Relaxed surfaces of PdBiS (P213)

Miller indices refer to the conventional cell with roughly a = 6.4 Å. A slab's termination, or an adsorbate's site, needn't be the most stable one. Unless it was free, the lattice is the bulk crystal's, which may come from another functional.

A (100) slab (8 Bi, 8 Pd and 8 S atoms), relaxed in RPBE:
24
Lattice="6.4468 0 0 0 6.4468 0 0 0 25.769" pbc="T T F"
Bi 0.977 4.228 7.252
S 2.537 0.881 7.391
Pd 3.406 3.152 8.05
Pd 0.324 0.233 8.321
S 5.856 2.591 8.646
Bi 4.122 5.73 8.753
Bi 2.435 2.318 10.497
S 0.791 5.584 10.576
Pd 6.353 3.24 11.158
Pd 3.13 6.192 11.383
Bi 5.662 0.693 12.067
S 3.975 3.837 12.056
S 2.472 0.614 13.714
Bi 0.784 3.917 13.702
Pd 3.317 2.969 14.387
Pd 0.094 0.017 14.611
S 5.655 2.361 15.193
Bi 4.011 5.541 15.272
Bi 2.325 2.507 17.017
S 0.591 5.814 17.123
Pd 6.123 3.457 17.448
Pd 3.041 6.376 17.719
S 3.91 4.105 18.378
Bi 5.47 1.005 18.517

A (100) slab with H added as an adsorbate (8 Bi, 1 H, 8 Pd and 8 S atoms), relaxed in RPBE with the first 16 atoms held:
25
Lattice="6.4468 0 0 0 6.4468 0 0 0 25.769" pbc="T T F"
Bi 0.977 4.228 6.002
S 2.537 0.881 6.141
Pd 3.406 3.152 6.8
Pd 0.324 0.233 7.071
S 5.856 2.591 7.396
Bi 4.122 5.73 7.503
Bi 2.435 2.318 9.247
S 0.791 5.584 9.326
Pd 6.353 3.24 9.908
Pd 3.13 6.192 10.133
Bi 5.662 0.693 10.817
S 3.975 3.837 10.806
S 2.472 0.614 12.464
Bi 0.784 3.917 12.452
Pd 3.317 2.969 13.137
Pd 0.094 0.017 13.361
S 5.653 2.411 13.962
Bi 4.024 5.526 13.986
Bi 2.379 2.37 15.743
S 0.649 5.691 15.811
Pd 6.207 3.194 16.308
Pd 3.076 6.242 16.467
S 3.905 4 17.104
Bi 5.562 0.717 17.368
H 0.26 3.334 17.792

A (100) slab with H added as an adsorbate (8 Bi, 1 H, 8 Pd and 8 S atoms), relaxed in RPBE with the first 16 atoms held:
25
Lattice="6.4468 0 0 0 6.4468 0 0 0 25.769" pbc="T T F"
Bi 0.977 4.228 6.002
S 2.537 0.881 6.141
Pd 3.406 3.152 6.8
Pd 0.324 0.233 7.071
S 5.856 2.591 7.396
Bi 4.122 5.73 7.503
Bi 2.435 2.318 9.247
S 0.791 5.584 9.326
Pd 6.353 3.24 9.908
Pd 3.13 6.192 10.133
Bi 5.662 0.693 10.817
S 3.975 3.837 10.806
S 2.472 0.614 12.464
Bi 0.784 3.917 12.452
Pd 3.317 2.969 13.137
Pd 0.094 0.017 13.361
S 5.68 2.381 13.968
Bi 4.021 5.561 13.995
Bi 2.282 2.372 15.703
S 0.602 5.707 15.875
Pd 6.173 3.306 16.278
Pd 3.014 6.314 16.5
S 3.946 4.031 17.214
Bi 5.516 0.852 17.309
H 3.528 3.559 18.424
